Relaxed point defects in AlLiBe2Te4 (I-42m)

Each is one defect in a periodic cell, named by the atoms that it adds and removes. Nearby atoms may have rearranged, and its site needn't be the most stable one. Unless it was free, the lattice is the bulk crystal's, which may come from another functional.

Na in place of one Be atom (Al6Be11Li6NaTe24, charge -1), loosely relaxed in r2SCAN:
48
Lattice="2.9501 -8.8502 -5.9513 2.9501 8.8502 -5.9513 8.8502 -2.9501 5.9513" pbc="T T T"
Be 8.885 -0.072 -8.963
Be 5.864 -2.976 -8.929
Na 5.895 2.939 -8.887
Te 7.376 -1.506 -7.59
Te 4.366 -4.39 -7.532
Te 4.17 1.238 -7.383
Li 5.927 -5.884 -6.005
Al 8.831 -2.947 -5.957
Al 3.02 8.771 -5.954
Li 5.922 -0.033 -5.924
Li 5.9 5.922 -5.855
Te 4.635 -7.588 -4.508
Te 10.299 -1.47 -4.362
Te 7.421 1.539 -4.373
Te 7.368 -4.398 -4.341
Te 13.283 -4.416 -4.336
Te 4.419 -1.5 -4.308
Te 4.37 4.367 -4.334
Be 8.793 -5.94 -2.985
Be 11.695 -2.99 -2.986
Be 2.956 -0.018 -2.958
Be 8.893 0.08 -2.998
Be 5.916 2.945 -2.994
Be 5.991 -2.879 -2.926
Be 8.886 5.895 -2.923
Te 10.242 -4.445 -1.684
Te 7.303 -7.37 -1.638
Te 1.502 -1.537 -1.626
Te 7.456 -1.369 -1.628
Te 4.474 1.456 -1.629
Te 10.378 1.488 -1.618
Te 7.36 4.426 -1.599
Te 10.355 -10.37 -1.528
Te 4.646 -4.18 -1.431
Li 8.791 -8.854 -0.063
Al 5.976 -5.812 0.02
Al 11.733 -5.823 -0.016
Li 8.855 -2.936 0.011
Al 11.723 -0.064 0.029
Al 5.918 -0.011 0.01
Li 8.853 2.923 0.008
Te 10.124 -7.195 1.42
Te 7.351 1.448 1.644
Te 7.385 -4.386 1.699
Te 4.517 -1.496 1.677
Te 10.282 -1.454 1.712
Be 8.863 -5.851 2.946
Be 8.808 -0.01 3.05

Na in place of one Be atom (Al6Be11Li6NaTe24, charge +1, atomic moments summing to 1.2 μB), relaxed in r2SCAN:
48
Lattice="2.9501 -8.8502 -5.9513 2.9501 8.8502 -5.9513 8.8502 -2.9501 5.9513" pbc="T T T"
Be 5.869 -2.956 -8.926
Be 8.918 -0.11 -8.937
Te 7.393 -1.495 -7.597
Te 4.354 -4.365 -7.55
Te 4.156 1.279 -7.396
Li 5.939 -5.803 -6.03
Li 11.736 -0.059 -6.042
Al 3.019 8.735 -5.967
Al 8.849 -2.933 -5.949
Li 5.972 -0.008 -5.929
Li 5.892 5.839 -5.881
Te 4.752 -7.636 -4.589
Te 7.376 -4.379 -4.353
Te 10.298 -1.443 -4.354
Te 13.287 -4.403 -4.323
Te 4.384 -1.472 -4.331
Te 7.409 1.541 -4.341
Te 4.371 4.372 -4.308
Na 2.938 -5.93 -3.108
Be 8.8 -5.919 -3.003
Be 11.687 -2.975 -3.003
Be 5.994 -2.864 -2.95
Be 2.931 -0.016 -2.955
Be 8.877 0.079 -2.986
Be 5.902 2.967 -2.966
Be 8.889 5.871 -2.896
Te 7.313 -7.345 -1.653
Te 10.227 -4.41 -1.704
Te 1.523 -1.57 -1.633
Te 7.437 -1.376 -1.635
Te 4.466 1.424 -1.623
Te 10.379 1.471 -1.613
Te 7.364 4.421 -1.588
Te 10.38 -10.384 -1.545
Te 4.646 -4.254 -1.507
Al 11.732 -5.782 -0.066
Al 5.966 -5.83 0.046
Li 8.846 -2.924 0.012
Al 5.918 -0.027 0.031
Li 8.854 2.925 0.035
Al 11.705 -0.049 0.092
Te 10.039 -7.137 1.346
Te 4.521 -1.567 1.644
Te 7.344 1.45 1.645
Te 7.391 -4.391 1.688
Te 10.261 -1.468 1.726
Be 8.845 -5.858 2.992
Be 8.804 0.008 3.042

Na in place of one Be atom (Al6Be11Li6NaTe24, charge +3, atomic moments summing to 1.2 μB), loosely relaxed in r2SCAN:
48
Lattice="2.9501 -8.8502 -5.9513 2.9501 8.8502 -5.9513 8.8502 -2.9501 5.9513" pbc="T T T"
Be 5.974 -3.045 -9.05
Be 9.309 -0.473 -8.714
Te 7.474 -1.568 -7.694
Na 4.884 4.057 -7.685
Te 4.513 -4.45 -7.642
Te 4.222 1.068 -7.374
Al 3.084 -2.915 -6.117
Al 8.93 -3.024 -6.027
Al 14.554 -2.757 -5.884
Li 6.078 -0.16 -5.937
Al 8.928 2.888 -5.898
Li 5.746 -6.006 -5.821
Li 5.857 6.016 -5.776
Te 7.413 -4.426 -4.42
Te 10.373 -1.534 -4.416
Te 7.429 1.451 -4.358
Te 4.441 4.258 -4.419
Te 13.336 -4.437 -4.342
Te 4.399 -1.51 -4.322
Te 3.422 -6.584 -4.14
Be 8.877 -5.928 -3.113
Be 8.959 -0.009 -3.093
Be 11.709 -3.093 -3.049
Be 6.093 -2.845 -3.046
Be 5.926 2.883 -2.981
Be 2.974 -0.017 -2.926
Be 11.69 3.123 -2.674
Te 7.195 -7.302 -1.88
Te 10.26 -10.331 -1.722
Te 10.28 -4.517 -1.669
Te 7.535 -1.405 -1.678
Te 7.432 4.368 -1.703
Te 10.439 1.355 -1.622
Te 4.426 1.461 -1.575
Te 4.807 -4.108 -1.399
Te 1.462 -1.349 -1.436
Li 8.638 -8.871 -0.253
Li 8.899 -2.972 -0.051
Al 6.045 0.049 -0.105
Li 8.94 2.93 -0.072
Al 11.692 -0.212 0.104
Te 10.395 -7.494 1.246
Te 4.702 -1.57 1.503
Te 7.55 -4.557 1.595
Te 7.439 1.476 1.571
Te 10.259 -1.57 1.722
Be 6.041 -3.095 2.926
Be 8.845 0.015 2.969

Na in place of one Be atom (Al6Be11Li6NaTe24, atomic moments summing to 0.6 μB), loosely relaxed in r2SCAN:
48
Lattice="2.9501 -8.8502 -5.9513 2.9501 8.8502 -5.9513 8.8502 -2.9501 5.9513" pbc="T T T"
Na 5.829 2.932 -9.008
Be 5.873 -2.963 -8.922
Be 8.882 -0.093 -8.929
Te 7.377 -1.497 -7.572
Te 4.36 -4.374 -7.535
Te 4.19 1.259 -7.381
Li 5.939 -5.839 -6.013
Li 11.735 -0.058 -6.026
Al 3.02 8.744 -5.951
Al 8.845 -2.937 -5.949
Li 5.926 -0.024 -5.902
Li 5.897 5.855 -5.876
Te 4.69 -7.605 -4.544
Te 7.42 1.543 -4.352
Te 7.381 -4.389 -4.339
Te 13.288 -4.406 -4.319
Te 4.41 -1.508 -4.294
Te 10.298 -1.459 -4.346
Te 4.372 4.373 -4.315
Be 8.814 -5.928 -2.99
Be 11.706 -2.966 -2.982
Be 2.953 -0.015 -2.953
Be 8.889 0.081 -2.985
Be 5.914 2.957 -2.98
Be 5.997 -2.882 -2.921
Be 8.877 5.886 -2.902
Te 10.239 -4.42 -1.698
Te 7.306 -7.343 -1.645
Te 1.518 -1.553 -1.628
Te 7.449 -1.379 -1.621
Te 4.471 1.448 -1.62
Te 10.37 1.489 -1.604
Te 7.359 4.427 -1.587
Te 10.373 -10.384 -1.537
Te 4.646 -4.265 -1.492
Al 11.743 -5.788 -0.037
Li 8.869 -2.926 0.015
Al 11.73 -0.061 0.045
Al 5.919 -0.016 0.019
Li 8.856 2.932 0.026
Al 5.971 -5.825 0.06
Te 10.038 -7.134 1.345
Te 7.388 -4.372 1.693
Te 4.505 -1.535 1.651
Te 10.283 -1.455 1.722
Te 7.352 1.445 1.652
Be 8.843 -5.85 2.983
Be 8.814 -0.005 3.048

Na in place of one Be atom (Al6Be11Li6NaTe24, charge +2, atomic moments summing to 0.6 μB), relaxed in r2SCAN:
48
Lattice="2.9501 -8.8502 -5.9513 2.9501 8.8502 -5.9513 8.8502 -2.9501 5.9513" pbc="T T T"
Be 6 -3.007 -9.093
Be 9.317 -0.362 -8.619
Na 4.812 4.138 -7.757
Te 4.565 -4.453 -7.709
Te 7.471 -1.545 -7.67
Te 4.231 1.11 -7.392
Al 3.135 -2.988 -6.127
Li 11.687 -0.1 -6.121
Al 8.894 -3.039 -6.005
Li 5.828 -5.991 -5.91
Li 6.036 -0.143 -5.941
Te 4.471 4.286 -4.454
Te 7.405 -4.444 -4.386
Te 13.34 -4.431 -4.381
Te 10.346 -1.555 -4.398
Te 7.428 1.455 -4.38
Te 3.682 -6.766 -4.253
Te 4.41 -1.547 -4.333
Be 8.885 -5.937 -3.09
Be 8.916 -0.014 -3.085
Be 11.732 -3.09 -3.045
Be 6.062 -2.902 -2.985
Be 2.967 -0.041 -2.972
Be 5.921 2.872 -3.008
Be 11.475 3.304 -2.533
Te 10.267 -10.357 -1.749
Te 7.342 -7.31 -1.704
Te 7.512 -1.414 -1.676
Te 7.396 4.374 -1.699
Te 10.324 -4.543 -1.642
Te 4.436 1.424 -1.614
Te 10.426 1.362 -1.644
Te 4.697 -4.182 -1.468
Te 1.472 -1.381 -1.457
Li 8.878 -3.004 -0.064
Al 6.018 0.017 -0.076
Li 8.916 2.936 -0.072
Al 11.663 -11.617 0.021
Al 5.904 -5.898 -0.006
Li 3.031 -2.872 0.111
Al 11.711 -0.2 0.097
Te 10.629 -7.72 1.213
Te 7.449 -4.507 1.604
Te 4.588 -1.475 1.567
Te 7.43 1.474 1.56
Te 10.258 -1.58 1.685
Be 5.947 -3.042 2.898
Be 8.849 0.005 2.944
